Relaxed structures from a DFT study of Be on Ge's site in Ge (Fd-3m); at the measured lattice

They can include metastable forms, forms that only their symmetry keeps from distorting, and reference structures, such as a clean host or a free molecule. Many lattices were held, and may come from another functional. Learned potentials proposed many of the starting structures, and made any amorphous part.

A supercell with the defect (1 Be and 215 Ge atoms, charge -2), relaxed in r2SCAN:
216
Lattice="-16.9712 0.0001 0 -0.0001 16.9732 0 0 0 -16.9735" pbc="T T T"
Ge -16.274 0.695 -16.274
Ge -10.608 0.704 -16.268
Ge -4.949 0.7 -16.267
Ge -13.438 3.535 -16.268
Ge -7.775 3.538 -16.269
Ge -2.121 3.536 -16.27
Ge -16.265 6.373 -16.267
Ge -10.605 6.369 -16.269
Ge -4.938 6.379 -16.278
Ge -13.443 9.195 -16.267
Ge -7.764 9.206 -16.278
Ge -2.077 9.235 -16.308
Ge -16.303 11.983 -16.302
Ge -10.607 12.023 -16.27
Ge -4.909 12.067 -16.308
Ge -13.447 14.842 -16.274
Ge -2.162 14.813 -16.302
Ge -7.771 14.85 -16.267
Ge -12.021 2.121 -14.854
Ge -6.359 2.122 -14.857
Ge -0.706 2.119 -14.856
Ge -14.852 4.954 -14.856
Ge -9.189 4.954 -14.855
Ge -3.534 4.958 -14.859
Ge -12.021 7.784 -14.857
Ge -6.357 7.787 -14.859
Ge -0.717 7.796 -14.868
Ge -14.862 10.621 -14.866
Ge -9.185 10.611 -14.859
Ge -3.531 10.613 -14.886
Ge -12.024 13.438 -14.856
Ge -6.348 13.427 -14.868
Ge -0.707 13.437 -14.881
Ge -14.853 16.263 -14.855
Ge -9.189 16.264 -14.856
Ge -3.524 16.254 -14.867
Ge -4.938 9.206 -13.452
Ge -2.122 12.023 -13.457
Ge -13.439 0.704 -13.439
Ge -7.777 0.706 -13.439
Ge -2.125 0.701 -13.442
Ge -16.266 3.535 -13.439
Ge -10.607 3.537 -13.439
Ge -4.947 3.538 -13.441
Ge -13.437 6.367 -13.439
Ge -7.773 6.37 -13.442
Ge -2.117 6.372 -13.445
Ge -16.265 9.195 -13.445
Ge -10.605 9.197 -13.441
Ge -13.442 12.019 -13.442
Ge -7.771 12.028 -13.445
Ge -16.274 14.842 -13.447
Ge -10.608 14.85 -13.439
Ge -4.949 14.85 -13.445
Ge -14.852 2.121 -12.024
Ge -9.191 2.122 -12.024
Ge -3.533 2.121 -12.026
Ge -12.021 4.952 -12.024
Ge -6.361 4.954 -12.026
Ge -0.709 4.954 -12.026
Ge -14.852 7.784 -12.026
Ge -9.189 7.783 -12.026
Ge -3.534 7.786 -12.03
Ge -12.022 10.611 -12.026
Ge -6.357 10.611 -12.031
Ge -0.709 10.613 -12.032
Ge -14.854 13.438 -12.027
Ge -9.19 13.436 -12.026
Ge -3.531 13.435 -12.032
Ge -12.022 16.264 -12.024
Ge -6.36 16.264 -12.026
Ge -0.707 16.262 -12.027
Ge -16.267 0.703 -10.606
Ge -10.608 0.705 -10.607
Ge -4.948 0.704 -10.608
Ge -13.438 3.535 -10.607
Ge -7.777 3.536 -10.609
Ge -2.121 3.535 -10.608
Ge -16.266 6.367 -10.607
Ge -10.607 6.367 -10.609
Ge -4.947 6.369 -10.61
Ge -13.438 9.196 -10.607
Ge -7.775 9.197 -10.611
Ge -2.121 9.198 -10.608
Ge -16.269 12.022 -10.607
Ge -10.608 12.023 -10.608
Ge -4.946 12.023 -10.609
Ge -13.44 14.848 -10.606
Ge -7.777 14.85 -10.608
Ge -2.123 14.846 -10.607
Ge -12.023 2.12 -9.192
Ge -6.362 2.121 -9.194
Ge -0.71 2.118 -9.19
Ge -14.852 4.952 -9.193
Ge -9.191 4.952 -9.194
Ge -3.533 4.954 -9.193
Ge -12.022 7.782 -9.194
Ge -6.36 7.784 -9.194
Ge -0.706 7.784 -9.191
Ge -14.853 10.609 -9.19
Ge -9.19 10.611 -9.194
Ge -3.531 10.613 -9.188
Ge -12.025 13.434 -9.19
Ge -6.36 13.438 -9.191
Ge -0.712 13.433 -9.185
Ge -14.855 16.261 -9.189
Ge -9.192 16.264 -9.193
Ge -3.536 16.263 -9.19
Ge -13.44 0.703 -7.775
Ge -7.777 0.704 -7.776
Ge -2.119 0.698 -7.77
Ge -16.268 3.534 -7.775
Ge -10.608 3.535 -7.777
Ge -4.948 3.535 -7.777
Ge -13.439 6.367 -7.776
Ge -7.777 6.366 -7.778
Ge -2.125 6.37 -7.773
Ge -16.274 9.202 -7.768
Ge -10.608 9.196 -7.777
Ge -4.949 9.195 -7.772
Ge -13.445 12.025 -7.77
Ge -7.774 12.019 -7.773
Ge -2.123 12.021 -7.758
Ge -16.269 14.847 -7.767
Ge -10.609 14.848 -7.775
Ge -4.942 14.841 -7.768
Ge -14.855 2.117 -6.359
Ge -9.192 2.121 -6.363
Ge -3.536 2.118 -6.361
Ge -12.022 4.952 -6.363
Ge -6.36 4.954 -6.363
Ge -0.707 4.955 -6.361
Ge -14.853 7.783 -6.362
Ge -9.19 7.784 -6.363
Ge -3.524 7.794 -6.353
Ge -12.025 10.609 -6.361
Ge -6.35 10.62 -6.353
Ge -9.189 13.438 -6.361
Ge -12.026 16.261 -6.359
Ge -6.36 16.263 -6.362
Ge -0.708 10.608 -6.337
Ge -14.868 13.422 -6.347
Ge -3.536 13.436 -6.337
Ge -0.722 16.248 -6.347
Ge -16.269 0.694 -4.946
Ge -10.609 0.703 -4.947
Ge -4.942 0.695 -4.94
Ge -13.44 3.534 -4.947
Ge -7.777 3.535 -4.948
Ge -2.122 3.534 -4.945
Ge -16.274 6.375 -4.941
Ge -10.608 6.367 -4.948
Ge -4.949 6.373 -4.95
Ge -13.447 9.202 -4.941
Ge -7.771 9.195 -4.95
Ge -2.162 9.23 -4.912
Ge -10.609 12.022 -4.945
Ge -4.914 11.982 -4.912
Ge -16.308 12.058 -4.907
Ge -13.448 14.847 -4.946
Ge -7.768 14.842 -4.941
Ge -2.086 14.807 -4.906
Ge -12.025 2.118 -3.533
Ge -6.359 2.119 -3.537
Ge -0.712 2.113 -3.532
Ge -14.854 4.955 -3.536
Ge -9.19 4.954 -3.535
Ge -3.531 4.96 -3.534
Ge -12.024 7.784 -3.537
Ge -6.348 7.796 -3.527
Ge -0.707 7.808 -3.536
Ge -14.878 10.608 -3.536
Ge -9.184 10.613 -3.534
Ge -12.03 13.433 -3.532
Ge -6.335 13.437 -3.536
Ge -14.868 16.248 -3.521
Ge -3.536 16.238 -3.535
Ge -9.189 16.262 -3.536
Ge -3.411 10.733 -3.423
Ge -0.835 13.309 -3.408
Ge -4.909 9.235 -2.166
Ge -16.308 14.808 -2.157
Ge -13.445 0.698 -2.124
Ge -7.773 0.701 -2.118
Ge -2.123 0.686 -2.12
Ge -16.269 3.534 -2.121
Ge -10.608 3.536 -2.122
Ge -4.946 3.536 -2.122
Ge -13.442 6.37 -2.118
Ge -7.771 6.372 -2.127
Ge -2.121 6.384 -2.122
Ge -16.303 9.23 -2.082
Ge -10.607 9.198 -2.122
Ge -13.457 12.021 -2.12
Ge -7.759 12.023 -2.122
Be -2.131 12.012 -2.112
Ge -10.609 14.847 -2.121
Ge -4.914 14.813 -2.082
Ge -0.82 10.733 -0.832
Ge -3.411 13.324 -0.832
Ge -14.853 2.118 -0.707
Ge -9.19 2.121 -0.71
Ge -3.531 2.116 -0.712
Ge -12.022 4.954 -0.71
Ge -6.357 4.958 -0.71
Ge -0.709 4.96 -0.712
Ge -14.862 7.794 -0.719
Ge -9.185 7.787 -0.71
Ge -3.531 7.814 -0.712
Ge -12.028 10.613 -0.712
Ge -6.33 10.613 -0.712
Ge -14.878 13.437 -0.707
Ge -9.184 13.435 -0.712
Ge -0.708 16.238 -0.707
Ge -12.025 16.263 -0.707
Ge -6.349 16.254 -0.719
